Relaxed structures from a DFT study of these cases:
- pseudomorphic Au on Ag(100)
- Au (Fm-3m)

They can include metastable forms and reference structures, such as a clean host or a free molecule. Learned potentials proposed many of the starting structures, and made any amorphous part.

Whole layers (Ag9Au), relaxed in r2SCAN+rVV10 with the first 2 atoms held:
10
Lattice="2.8829 0 0 0 2.8829 0 0 0 38.3" pbc="T T F"
Ag 0 0 2
Ag 1.441 1.441 4.039
Ag 0 0 6.083
Ag 1.441 1.441 8.128
Ag 0 0 10.169
Ag 1.441 1.441 12.209
Ag 0 0 14.249
Ag 1.441 1.441 16.295
Ag 0 0 18.337
Au 1.441 1.441 20.357

Whole layers (Ag9Au), relaxed in PBEsol with the first 2 atoms held:
10
Lattice="2.8668 0 0 0 2.8668 0 0 0 38.0859" pbc="T T F"
Ag 0 0 1.989
Ag 1.433 1.433 4.016
Ag 0 0 6.049
Ag 1.433 1.433 8.083
Ag 0 0 10.113
Ag 1.433 1.433 12.143
Ag 0 0 14.172
Ag 1.433 1.433 16.205
Ag 0 0 18.236
Au 1.433 1.433 20.238

Whole layers (Ag9Au), relaxed in rev-vdW-DF2 with the first 2 atoms held:
10
Lattice="2.9051 0 0 0 2.9051 0 0 0 38.5961" pbc="T T F"
Ag 0 0 2.015
Ag 1.453 1.453 4.07
Ag 0 0 6.129
Ag 1.453 1.453 8.189
Ag 0 0 10.246
Ag 1.453 1.453 12.302
Ag 0 0 14.358
Ag 1.453 1.453 16.418
Ag 0 0 18.475
Au 1.453 1.453 20.509

Whole layers (Ag9Au), relaxed in RPBE with the first 2 atoms held:
10
Lattice="2.9775 0 0 0 2.9775 0 0 0 39.5578" pbc="T T F"
Ag 0 0 2.066
Ag 1.489 1.489 4.171
Ag 0 0 6.287
Ag 1.489 1.489 8.406
Ag 0 0 10.52
Ag 1.489 1.489 12.632
Ag 0 0 14.743
Ag 1.489 1.489 16.86
Ag 0 0 18.97
Au 1.489 1.489 21.02

Whole layers (Ag9Au2), relaxed in r2SCAN+rVV10 with the first 2 atoms held:
11
Lattice="2.8829 0 0 0 2.8829 0 0 0 38.3" pbc="T T F"
Ag 0 0 2
Ag 1.441 1.441 4.039
Ag 2.879 2.879 6.083
Ag 1.434 1.434 8.127
Ag 2.872 2.872 10.167
Ag 1.428 1.428 12.207
Ag 2.867 2.867 14.246
Ag 1.423 1.423 16.287
Ag 2.863 2.863 18.329
Au 1.42 1.42 20.371
Au 2.861 2.861 22.434

Whole layers (Ag9Au2), relaxed in PBEsol with the first 2 atoms held:
11
Lattice="2.8668 0 0 0 2.8668 0 0 0 38.0859" pbc="T T F"
Ag 0 0 1.989
Ag 1.433 1.433 4.016
Ag 2.866 2.866 6.047
Ag 1.431 1.431 8.078
Ag 2.864 2.864 10.106
Ag 1.43 1.43 12.134
Ag 2.862 2.862 14.161
Ag 1.428 1.428 16.19
Ag 2.861 2.861 18.22
Au 1.427 1.427 20.253
Au 2.86 2.86 22.294

Whole layers (Ag9Au2), relaxed in rev-vdW-DF2 with the first 2 atoms held:
11
Lattice="2.9051 0 0 0 2.9051 0 0 0 38.5961" pbc="T T F"
Ag 0 0 2.015
Ag 1.453 1.453 4.07
Ag 2.901 2.901 6.128
Ag 1.445 1.445 8.188
Ag 2.894 2.894 10.243
Ag 1.439 1.439 12.299
Ag 2.889 2.889 14.353
Ag 1.434 1.434 16.408
Ag 2.885 2.885 18.466
Au 1.431 1.431 20.524
Au 2.883 2.883 22.603

Whole layers (Ag9Au2), relaxed in RPBE with the first 2 atoms held:
11
Lattice="2.9775 0 0 0 2.9775 0 0 0 39.5578" pbc="T T F"
Ag 0 0 2.066
Ag 1.489 1.489 4.171
Ag 2.977 2.977 6.28
Ag 1.488 1.488 8.391
Ag 2.977 2.977 10.497
Ag 1.488 1.488 12.604
Ag 2.977 2.977 14.71
Ag 1.488 1.488 16.818
Ag 2.977 2.977 18.93
Au 1.488 1.488 21.011
Au 2.977 2.977 23.084

Whole layers (Ag9Au3), relaxed in r2SCAN+rVV10 with the first 2 atoms held:
12
Lattice="2.8829 0 0 0 2.8829 0 0 0 38.3" pbc="T T F"
Ag 0 0 2
Ag 1.441 1.441 4.039
Ag 0.004 0.004 6.088
Ag 1.449 1.449 8.135
Ag 0.011 0.011 10.179
Ag 1.455 1.455 12.221
Ag 0.016 0.016 14.262
Ag 1.46 1.46 16.306
Ag 0.02 0.02 18.348
Au 1.462 1.462 20.4
Au 0.022 0.022 22.485
Au 1.464 1.464 24.534

Whole layers (Ag9Au3), relaxed in PBEsol with the first 2 atoms held:
12
Lattice="2.8668 0 0 0 2.8668 0 0 0 38.0859" pbc="T T F"
Ag 0 0 1.989
Ag 1.433 1.433 4.016
Ag 2.865 2.865 6.052
Ag 1.43 1.43 8.087
Ag 2.861 2.861 10.12
Ag 1.426 1.426 12.151
Ag 2.858 2.858 14.18
Ag 1.424 1.424 16.212
Ag 2.856 2.856 18.244
Au 1.422 1.422 20.286
Au 2.855 2.855 22.359
Au 1.422 1.422 24.392

Whole layers (Ag9Au3), relaxed in rev-vdW-DF2 with the first 2 atoms held:
12
Lattice="2.9051 0 0 0 2.9051 0 0 0 38.5961" pbc="T T F"
Ag 0 0 2.015
Ag 1.453 1.453 4.07
Ag 0 0 6.133
Ag 1.452 1.452 8.194
Ag 2.905 2.905 10.253
Ag 1.452 1.452 12.311
Ag 2.904 2.904 14.367
Ag 1.451 1.451 16.427
Ag 2.904 2.904 18.484
Au 1.451 1.451 20.55
Au 2.903 2.903 22.649
Au 1.451 1.451 24.713

Whole layers (Ag9Au3), relaxed in RPBE with the first 2 atoms held:
12
Lattice="2.9775 0 0 0 2.9775 0 0 0 39.5578" pbc="T T F"
Ag 0 0 2.066
Ag 1.489 1.489 4.171
Ag 0 0 6.287
Ag 1.489 1.489 8.403
Ag 0.001 0.001 10.514
Ag 1.489 1.489 12.626
Ag 0.001 0.001 14.736
Ag 1.49 1.49 16.85
Ag 0.002 0.002 18.962
Au 1.491 1.491 21.056
Au 0.003 0.003 23.159
Au 1.492 1.492 25.216

Whole layers (Ag9Au), relaxed in r2SCAN+rVV10 with the first 2 atoms held:
10
Lattice="2.8829 0 0 0 2.8829 0 0 0 38.3" pbc="T T F"
Ag 0 0 2
Ag 1.441 1.441 4.039
Ag 0 0 6.085
Ag 1.441 1.441 8.13
Ag 0 0 10.171
Ag 1.441 1.441 12.211
Ag 0 0 14.254
Ag 1.441 1.441 16.297
Au 0 0 18.361
Ag 1.441 1.441 20.383

Whole layers (Ag9Au), relaxed in PBEsol with the first 2 atoms held:
10
Lattice="2.8668 0 0 0 2.8668 0 0 0 38.0859" pbc="T T F"
Ag 0 0 1.989
Ag 1.433 1.433 4.016
Ag 0 0 6.047
Ag 1.433 1.433 8.08
Ag 0 0 10.108
Ag 1.433 1.433 12.137
Ag 0 0 14.166
Ag 1.433 1.433 16.197
Au 0 0 18.246
Ag 1.433 1.433 20.248

Whole layers (Ag9Au), relaxed in rev-vdW-DF2 with the first 2 atoms held:
10
Lattice="2.9051 0 0 0 2.9051 0 0 0 38.5961" pbc="T T F"
Ag 0 0 2.015
Ag 1.453 1.453 4.07
Ag 0 0 6.13
Ag 1.453 1.453 8.19
Ag 0 0 10.247
Ag 1.453 1.453 12.303
Ag 0 0 14.362
Ag 1.453 1.453 16.419
Au 0 0 18.497
Ag 1.453 1.453 20.535

Whole layers (Ag9Au), relaxed in RPBE with the first 2 atoms held:
10
Lattice="2.9775 0 0 0 2.9775 0 0 0 39.5578" pbc="T T F"
Ag 0 0 2.066
Ag 1.489 1.489 4.171
Ag 0 0 6.284
Ag 1.489 1.489 8.397
Ag 0 0 10.505
Ag 1.489 1.489 12.611
Ag 0 0 14.721
Ag 1.489 1.489 16.831
Au 0 0 18.934
Ag 1.489 1.489 20.984
